Relaxed structures from a DFT study of Mo(CH3C(O)CHC(CH2)O) adsorbed on Mo(321)

They can include metastable forms and reference structures, such as a clean host or a free molecule. Learned potentials proposed many of the starting structures, and made any amorphous part.

A slab (C5H6Mo67O2), relaxed in rev-vdW-DF2 with the first 30 atoms held:
80
Lattice="9.9571 0 0 -1.9914 11.1768 0 0 0 25" pbc="T T F"
Mo 0 0 6
Mo 7.966 1.863 6
Mo 5.974 3.726 6
Mo 3.983 5.588 6
Mo 1.991 7.451 6
Mo 0 9.314 6
Mo 2.987 0.532 6.841
Mo 0.996 2.395 6.841
Mo 8.961 4.258 6.841
Mo 6.97 6.121 6.841
Mo 4.978 7.983 6.841
Mo 2.987 9.846 6.841
Mo 5.974 1.065 7.683
Mo 3.983 2.927 7.683
Mo 1.991 4.79 7.683
Mo 0 6.653 7.683
Mo 7.966 8.516 7.683
Mo 5.974 10.379 7.683
Mo 8.961 1.597 8.525
Mo 6.97 3.46 8.525
Mo 4.978 5.322 8.525
Mo 2.987 7.185 8.525
Mo 0.996 9.048 8.525
Mo -0.996 10.911 8.525
Mo 3.983 0.266 9.366
Mo 1.991 2.129 9.366
Mo 0 3.992 9.366
Mo 7.966 5.854 9.366
Mo 5.974 7.717 9.366
Mo 3.983 9.58 9.366
Mo 6.976 0.792 10.232
Mo 5 2.668 10.222
Mo 3.014 4.521 10.219
Mo 1.022 6.377 10.204
Mo -0.972 8.242 10.196
Mo 6.966 10.115 10.191
Mo 0.023 1.298 11.044
Mo 8.006 3.171 11.066
Mo 6.014 5.036 11.069
Mo 4.037 6.904 11.068
Mo 2.045 8.768 11.07
Mo 0.029 10.633 11.07
Mo 5.011 0.004 11.881
Mo 3.029 1.837 11.92
Mo 1.024 3.681 11.914
Mo -0.949 5.572 11.89
Mo 7.017 7.42 11.883
Mo 4.986 9.321 11.934
Mo 2.04 6.105 12.749
Mo 7.966 9.813 12.681
Mo 7.961 0.559 12.813
Mo 5.961 2.417 12.762
Mo 3.993 4.252 12.786
Mo 0.071 7.933 12.78
Mo 8.978 3.007 13.504
Mo 6.936 4.817 13.486
Mo 4.991 6.678 13.505
Mo 3.015 8.511 13.489
Mo 1.004 10.303 13.519
Mo 0.935 0.993 13.664
Mo 3.921 1.541 14.206
Mo 1.903 3.507 14.245
Mo 0.01 5.318 14.248
Mo 8.014 7.182 14.267
Mo 6.091 9.034 14.283
Mo 4.052 10.993 14.329
Mo -1.073 9.618 14.983
C 9.088 1.261 15.242
C 7.754 0.604 15.499
H 8.964 2.361 15.513
C 0.404 0.782 15.825
C 1.535 1.737 15.808
O 5.612 10.41 15.765
H 1.209 2.756 16.177
H 6.883 2.449 16.291
H 2.37 1.355 16.421
H 5.853 1.005 16.514
C 6.908 1.373 16.508
O -1.485 10.805 16.525
H 7.298 1.185 17.525

A slab (C5H6Mo67O2), relaxed in rev-vdW-DF2 with the first 30 atoms held:
80
Lattice="9.9571 0 0 -1.9914 11.1768 0 0 0 25" pbc="T T F"
Mo 0 0 6
Mo 7.966 1.863 6
Mo 5.974 3.726 6
Mo 3.983 5.588 6
Mo 1.991 7.451 6
Mo 0 9.314 6
Mo 2.987 0.532 6.841
Mo 0.996 2.395 6.841
Mo 8.961 4.258 6.841
Mo 6.97 6.121 6.841
Mo 4.978 7.983 6.841
Mo 2.987 9.846 6.841
Mo 5.974 1.065 7.683
Mo 3.983 2.927 7.683
Mo 1.991 4.79 7.683
Mo 0 6.653 7.683
Mo 7.966 8.516 7.683
Mo 5.974 10.379 7.683
Mo 8.961 1.597 8.525
Mo 6.97 3.46 8.525
Mo 4.978 5.322 8.525
Mo 2.987 7.185 8.525
Mo 0.996 9.048 8.525
Mo -0.996 10.911 8.525
Mo 3.983 0.266 9.366
Mo 1.991 2.129 9.366
Mo 0 3.992 9.366
Mo 7.966 5.854 9.366
Mo 5.974 7.717 9.366
Mo 3.983 9.58 9.366
Mo 6.983 0.795 10.214
Mo 5.001 2.666 10.22
Mo 3.008 4.511 10.212
Mo 1.016 6.376 10.205
Mo -0.975 8.231 10.202
Mo 6.971 10.114 10.185
Mo 0.014 1.32 11.064
Mo 8.008 3.165 11.075
Mo 6.016 5.04 11.066
Mo 4.037 6.897 11.075
Mo 2.037 8.766 11.061
Mo 0.035 10.632 11.057
Mo 3.022 1.838 11.908
Mo 1.04 3.705 11.923
Mo -0.952 5.53 11.918
Mo 7.015 7.43 11.906
Mo 5.007 9.31 11.916
Mo 3.031 11.172 11.878
Mo 2.043 6.129 12.744
Mo 7.997 9.855 12.665
Mo 7.99 0.553 12.771
Mo 5.987 2.419 12.751
Mo 4 4.256 12.785
Mo 0.056 7.916 12.787
Mo 6.925 4.813 13.483
Mo 5.004 6.685 13.519
Mo 3.022 8.524 13.504
Mo 0.979 10.277 13.501
Mo 0.994 1.074 13.65
Mo 8.942 2.895 13.677
Mo 3.944 1.519 14.219
Mo 2.009 3.599 14.24
Mo -0.006 5.306 14.242
Mo 3.82 10.935 14.226
Mo 7.984 7.239 14.269
Mo 6.112 9.102 14.255
O 7.78 0.127 14.956
Mo -1.059 9.677 14.981
C 8.178 1.401 15.437
C 9.571 1.682 15.61
C 2.048 1.677 15.718
C 0.806 0.841 15.835
H 6.183 2.017 16.005
H -0.251 2.685 16.066
H 2.907 1.173 16.23
H 1.87 2.669 16.232
C 7.201 1.975 16.43
O -1.197 10.87 16.56
H 7.484 2.998 16.715
H 7.185 1.344 17.339

A slab (C5H6Mo67O2), relaxed in rev-vdW-DF2 with the first 30 atoms held:
80
Lattice="9.9571 0 0 -1.9914 11.1768 0 0 0 25" pbc="T T F"
Mo 0 0 6
Mo 7.966 1.863 6
Mo 5.974 3.726 6
Mo 3.983 5.588 6
Mo 1.991 7.451 6
Mo 0 9.314 6
Mo 2.987 0.532 6.841
Mo 0.996 2.395 6.841
Mo 8.961 4.258 6.841
Mo 6.97 6.121 6.841
Mo 4.978 7.983 6.841
Mo 2.987 9.846 6.841
Mo 5.974 1.065 7.683
Mo 3.983 2.927 7.683
Mo 1.991 4.79 7.683
Mo 0 6.653 7.683
Mo 7.966 8.516 7.683
Mo 5.974 10.379 7.683
Mo 8.961 1.597 8.525
Mo 6.97 3.46 8.525
Mo 4.978 5.322 8.525
Mo 2.987 7.185 8.525
Mo 0.996 9.048 8.525
Mo -0.996 10.911 8.525
Mo 3.983 0.266 9.366
Mo 1.991 2.129 9.366
Mo 0 3.992 9.366
Mo 7.966 5.854 9.366
Mo 5.974 7.717 9.366
Mo 3.983 9.58 9.366
Mo 6.999 0.802 10.221
Mo 5.004 2.655 10.21
Mo 3.006 4.515 10.2
Mo 1.018 6.386 10.203
Mo -1.002 8.257 10.189
Mo 6.982 10.095 10.23
Mo 0.044 1.299 11.064
Mo 8.007 3.169 11.062
Mo 6.019 5.03 11.059
Mo 4.028 6.901 11.081
Mo 2.032 8.765 11.065
Mo 0.033 10.619 11.07
Mo 3.03 1.821 11.91
Mo 1.036 3.723 11.882
Mo -0.975 5.572 11.901
Mo 6.991 7.453 11.933
Mo 5.019 9.314 11.866
Mo 3.037 11.148 11.909
Mo 4.012 4.233 12.738
Mo -0.001 7.949 12.683
Mo 7.98 0.536 12.763
Mo 5.987 2.369 12.771
Mo 2.07 6.076 12.767
Mo 7.992 9.838 12.882
Mo 0.99 1.172 13.482
Mo 8.918 2.919 13.493
Mo 6.968 4.774 13.485
Mo 4.989 6.636 13.464
Mo 2.941 8.49 13.54
Mo 0.983 10.35 13.593
Mo 3.971 1.594 14.23
Mo 1.987 3.459 14.234
Mo 0.027 5.314 14.247
Mo 3.933 10.887 14.226
Mo 5.912 9.048 14.315
Mo 7.95 7.118 14.394
Mo 0.763 7.689 14.946
C -0.94 10.631 14.966
H 0.681 0.426 15.431
H 0.104 10.478 15.439
C 8.196 9.507 15.466
O -1.028 8.393 15.843
O 6.338 7.511 15.888
C 6.988 9.741 16.261
C 6.17 8.646 16.598
H 6.798 10.728 16.687
H 4.229 8.099 17.304
C 5.122 8.632 17.659
H 4.848 9.652 17.957
H 5.508 8.101 18.547

A slab (C5H6Mo67O2), relaxed in rev-vdW-DF2 with the first 30 atoms held:
80
Lattice="9.9571 0 0 -1.9914 11.1768 0 0 0 25" pbc="T T F"
Mo 0 0 6
Mo 7.966 1.863 6
Mo 5.974 3.726 6
Mo 3.983 5.588 6
Mo 1.991 7.451 6
Mo 0 9.314 6
Mo 2.987 0.532 6.841
Mo 0.996 2.395 6.841
Mo 8.961 4.258 6.841
Mo 6.97 6.121 6.841
Mo 4.978 7.983 6.841
Mo 2.987 9.846 6.841
Mo 5.974 1.065 7.683
Mo 3.983 2.927 7.683
Mo 1.991 4.79 7.683
Mo 0 6.653 7.683
Mo 7.966 8.516 7.683
Mo 5.974 10.379 7.683
Mo 8.961 1.597 8.525
Mo 6.97 3.46 8.525
Mo 4.978 5.322 8.525
Mo 2.987 7.185 8.525
Mo 0.996 9.048 8.525
Mo -0.996 10.911 8.525
Mo 3.983 0.266 9.366
Mo 1.991 2.129 9.366
Mo 0 3.992 9.366
Mo 7.966 5.854 9.366
Mo 5.974 7.717 9.366
Mo 3.983 9.58 9.366
Mo 6.996 0.789 10.203
Mo 5.002 2.654 10.196
Mo 2.983 4.527 10.191
Mo 1.002 6.38 10.232
Mo -0.974 8.257 10.222
Mo 6.997 10.109 10.219
Mo 4.006 6.887 11.044
Mo 0.054 1.316 11.068
Mo 8.019 3.179 11.07
Mo 6.004 5.045 11.07
Mo 2.032 8.759 11.066
Mo 0.04 10.624 11.069
Mo 3.035 1.831 11.883
Mo 1.003 3.733 11.934
Mo -0.963 5.592 11.881
Mo 7.011 7.426 11.92
Mo 5.007 9.27 11.913
Mo 3.033 11.16 11.89
Mo 8.015 0.517 12.749
Mo 3.983 4.225 12.681
Mo 6.045 2.344 12.78
Mo 1.987 6.147 12.813
Mo -0.013 8.006 12.762
Mo 7.976 9.84 12.786
Mo 1.008 1.089 13.505
Mo 8.989 2.922 13.489
Mo 6.978 4.715 13.52
Mo 3.004 8.596 13.504
Mo 0.962 10.405 13.486
Mo 4.918 6.581 13.664
Mo 7.903 7.129 14.206
Mo 5.886 9.095 14.245
Mo 3.993 10.906 14.248
Mo 4.031 1.593 14.267
Mo 2.108 3.444 14.283
Mo 0.069 5.403 14.33
Mo 4.902 4.029 14.983
C 3.113 6.848 15.241
C 1.779 6.19 15.497
H 2.988 7.949 15.512
O 1.63 4.82 15.765
C 4.385 6.37 15.825
C 5.515 7.327 15.809
H 5.189 8.347 16.174
H 0.903 8.034 16.285
H 6.35 6.947 16.423
O 4.488 5.216 16.525
H -0.126 6.588 16.504
C 0.928 6.959 16.501
H 1.316 6.771 17.52

A slab (C5H6Mo67O2), relaxed in rev-vdW-DF2 with the first 30 atoms held:
80
Lattice="9.9571 0 0 -1.9914 11.1768 0 0 0 25" pbc="T T F"
Mo 0 0 6
Mo 7.966 1.863 6
Mo 5.974 3.726 6
Mo 3.983 5.588 6
Mo 1.991 7.451 6
Mo 0 9.314 6
Mo 2.987 0.532 6.841
Mo 0.996 2.395 6.841
Mo 8.961 4.258 6.841
Mo 6.97 6.121 6.841
Mo 4.978 7.983 6.841
Mo 2.987 9.846 6.841
Mo 5.974 1.065 7.683
Mo 3.983 2.927 7.683
Mo 1.991 4.79 7.683
Mo 0 6.653 7.683
Mo 7.966 8.516 7.683
Mo 5.974 10.379 7.683
Mo 8.961 1.597 8.525
Mo 6.97 3.46 8.525
Mo 4.978 5.322 8.525
Mo 2.987 7.185 8.525
Mo 0.996 9.048 8.525
Mo -0.996 10.911 8.525
Mo 3.983 0.266 9.366
Mo 1.991 2.129 9.366
Mo 0 3.992 9.366
Mo 7.966 5.854 9.366
Mo 5.974 7.717 9.366
Mo 3.983 9.58 9.366
Mo 6.988 0.784 10.206
Mo 4.988 2.649 10.211
Mo 2.991 4.516 10.188
Mo 1.008 6.39 10.224
Mo -0.971 8.256 10.217
Mo 6.995 10.109 10.222
Mo 0.028 1.308 11.038
Mo 8.002 3.168 11.063
Mo 6.013 5.03 11.052
Mo 4.01 6.896 11.053
Mo 2.023 8.776 11.064
Mo 0.038 10.64 11.103
Mo 1.014 3.717 11.848
Mo 4.997 0 11.936
Mo 3.014 1.862 11.934
Mo -0.941 5.574 11.897
Mo 7.018 7.422 11.904
Mo 5.005 9.277 11.895
Mo 7.975 0.504 12.737
Mo 3.981 4.248 12.728
Mo 7.977 9.818 12.748
Mo 6.059 2.393 12.794
Mo 2.008 6.108 12.758
Mo 0.017 8.02 12.788
Mo 0.911 1.115 13.527
Mo 8.991 2.953 13.46
Mo 6.945 4.806 13.525
Mo 4.962 6.645 13.517
Mo 2.97 8.559 13.49
Mo 0.999 10.361 13.569
Mo 0.01 5.287 14.22
Mo 7.937 7.15 14.232
Mo 5.943 8.977 14.217
Mo 4.03 10.872 14.236
Mo 4.137 1.6 14.376
Mo 1.954 3.52 14.397
Mo 4.889 4.004 14.95
O 2.759 0.322 15.437
C 0.401 0.406 15.683
H -1.584 10.49 15.725
C 1.652 1.056 15.828
H 9.478 0.887 16.113
O 4.224 2.525 16.335
C 1.794 2.37 16.415
C 2.996 3.124 16.558
H 0.91 2.743 16.936
H 3.832 4.998 17.29
C 3.048 4.264 17.548
H 2.093 4.807 17.582
H 3.281 3.875 18.556
